Relaxed structures: I41/a SrZnF4(112) on Fm-3m MnS(100)

1 cell of SrZnF4(112) on 2 of MnS(100), with [11-1] along [01-1]; the film is strained by +4.7% and −5.0% in the plane and +0.5% along its normal. The learned potential PET-MAD placed the film on the substrate, for up to three pairs of terminations. DFT then relaxed up to 6 Å on each side of the interface, with the rest of the substrate held and the rest of the film rigid, and the same atoms of each slab alone.

The interface (48 F, 28 Mn, 28 S, 12 Sr and 12 Zn atoms), relaxed in r2SCAN+rVV10:
128
Lattice="0 7.261 0 -7.2921 0 0 0 0 50.4" pbc="T T F"
S -5.47 1.75 7.571
S -1.824 1.75 7.571
S -5.47 5.382 7.571
S -1.824 5.382 7.571
Mn -3.648 3.568 7.758
Mn -0.002 3.568 7.758
Mn -3.648 7.199 7.756
Mn -0.002 7.199 7.756
Mn -5.47 1.754 10.19
Mn -1.824 1.754 10.19
Mn -5.47 5.384 10.189
Mn -1.824 5.384 10.189
S -3.646 3.567 10.274
S 0 3.567 10.274
S -3.646 7.198 10.272
S 0 7.198 10.272
S -5.469 1.753 12.846
S -1.823 1.753 12.846
Mn -3.646 3.568 12.846
Mn 0 3.568 12.846
S -5.469 5.383 12.846
S -1.823 5.383 12.846
Mn -3.646 7.199 12.846
Mn 0 7.199 12.846
Mn -5.469 1.768 15.419
Mn -1.823 1.768 15.419
S -3.646 3.584 15.419
S 0 3.584 15.419
Mn -5.469 5.399 15.419
Mn -1.823 5.399 15.419
S -3.646 7.214 15.419
S 0 7.214 15.419
S -5.469 1.784 17.991
S -1.823 1.784 17.991
Mn -3.646 3.599 17.991
Mn 0 3.599 17.991
S -5.469 5.415 17.991
S -1.823 5.415 17.991
Mn -3.646 7.23 17.991
Mn 0 7.23 17.991
S -3.677 3.628 20.544
Mn -5.483 5.411 20.495
Mn -5.478 1.757 20.563
Mn -1.81 1.766 20.567
S -7.273 3.628 20.584
S -7.288 7.181 20.551
S -3.659 7.184 20.566
Mn -1.83 5.395 20.661
S -5.442 1.744 23.028
S -1.795 1.821 23.047
Mn -3.646 3.605 23.023
Mn -0.011 0.007 23.126
Mn -3.564 0.082 23.117
Mn -0.019 3.608 23.142
S -1.881 5.458 23.237
S -5.552 5.442 23.603
F -3.679 3.284 24.989
F -0.046 0.413 25.164
F -0.119 3.243 25.25
F -2.975 0.496 25.56
Zn -1.411 1.738 25.838
Zn -6.438 5.268 25.794
Sr -5.248 1.664 26.049
Sr -3.112 5.265 26.233
F -5.212 6.584 26.654
F -0.747 5.571 26.794
F -5.404 3.955 26.95
F -2.434 2.919 27.128
F -0.145 1.524 27.545
F -4.517 1.547 28.426
F -3.046 6.293 28.372
Sr -0.793 6.749 29.035
Zn -2.653 2.954 29.058
Sr -6.33 3.233 29.153
F -5.976 5.701 29.164
Zn -4.62 7.037 29.219
F -1.222 4.244 29.328
F -2.042 1.382 29.94
F -4.092 3.789 29.94
F -6.388 0.995 30.348
F -4.053 6.746 31.047
F -6.478 3.97 31.441
F -0.931 6.401 31.491
F -2.137 3.464 32.079
Zn -6.089 0.806 32.244
Sr -2.493 0.959 32.328
Sr -4.298 4.555 32.278
Zn -0.699 4.705 32.36
F -4.654 2.049 32.531
F -5.857 6.372 33.115
F -0.311 1.538 33.167
F -2.742 6.032 33.56
F -0.407 4.522 34.259
F -2.832 1.746 34.652
F -4.577 4.177 34.702
F -5.783 1.24 35.291
Sr -0.652 2.332 35.489
Zn -2.443 5.843 35.455
Sr -6.139 5.997 35.54
Zn -4.345 2.481 35.571
F -1.008 7.086 35.742
F -2.211 4.148 36.326
F -3.957 6.575 36.379
F -6.388 3.808 36.771
F -4.053 2.298 37.47
F -0.931 1.954 37.913
F -6.478 6.783 37.864
F -2.103 6.237 38.524
Sr -4.255 0.104 38.646
Zn -6.1 3.542 38.674
Sr -2.495 3.741 38.787
Zn -0.693 0.276 38.852
F -4.686 4.819 39.079
F -5.803 1.849 39.531
F -0.321 4.252 39.613
F -2.446 1.482 39.995
F -0.101 7.075 40.619
F -4.235 7.016 41.004
F -2.849 4.438 41.199
F -5.746 3.763 41.595
Zn -4.514 5.225 41.698
Sr -0.592 4.966 41.933
Zn -2.354 1.214 41.957
Sr -5.964 1.303 41.973
F -0.831 2.424 42.322
F -1.858 6.821 42.743
F -3.86 1.961 42.802
F -5.857 6.12 42.842

The strained slab of I41/a SrZnF4(112) alone (48 F, 12 Sr and 12 Zn atoms), relaxed in r2SCAN+rVV10:
72
Lattice="0 7.261 0 -7.2921 0 0 0 0 32" pbc="T T F"
F -6.618 1.358 7.139
F -4.611 4.425 7.123
F -1.349 3.725 7.16
F -2.329 0.878 7.64
Sr -4.495 2.002 7.925
Zn -0.822 2.11 7.996
Sr -2.581 5.6 7.97
Zn -5.931 5.335 8.291
F -4.718 6.808 8.274
F -0.327 6.11 8.734
F -6.268 3.526 8.905
F -3.063 3.484 9.303
F -0.749 1.824 9.965
F -4.682 1.436 10.346
F -2.858 6.291 10.295
F -5.762 5.738 10.786
Zn -2.463 3.009 11.066
Sr -0.686 6.804 11.124
Zn -4.356 7.032 11.242
Sr -6.196 3.18 11.261
F -1.057 4.312 11.4
F -2.311 1.31 12.003
F -3.982 3.737 12.057
F -6.384 0.98 12.431
F -4.05 6.731 13.13
F -6.475 3.955 13.524
F -0.927 6.386 13.573
F -2.134 3.449 14.162
Zn -6.086 0.791 14.327
Sr -2.49 0.944 14.411
Sr -4.295 4.54 14.36
Zn -0.696 4.69 14.443
F -4.651 2.034 14.614
F -5.854 6.357 15.197
F -0.307 1.523 15.25
F -2.738 6.017 15.642
F -0.404 4.507 16.341
F -2.829 1.731 16.735
F -4.574 4.162 16.785
F -5.78 1.226 17.373
Zn -2.44 5.829 17.538
Sr -0.649 2.317 17.572
Sr -6.136 5.982 17.622
Zn -4.342 2.466 17.654
F -1.005 7.071 17.825
F -2.208 4.133 18.409
F -3.953 6.56 18.461
F -6.384 3.793 18.854
F -4.05 2.283 19.553
F -6.475 6.768 19.946
F -0.927 1.939 19.996
F -2.1 6.222 20.607
Sr -4.252 0.089 20.729
Zn -6.097 3.527 20.756
Zn -0.69 0.261 20.935
Sr -2.492 3.726 20.87
F -4.683 4.805 21.162
F -5.8 1.834 21.613
F -0.318 4.237 21.696
F -2.443 1.468 22.078
F -0.098 7.06 22.702
F -4.232 7.001 23.087
F -2.846 4.423 23.282
F -5.742 3.748 23.677
Zn -4.511 5.21 23.78
Zn -2.351 1.199 24.04
Sr -0.589 4.952 24.015
Sr -5.961 1.288 24.055
F -0.828 2.409 24.405
F -1.855 6.806 24.826
F -3.857 1.946 24.885
F -5.854 6.105 24.924
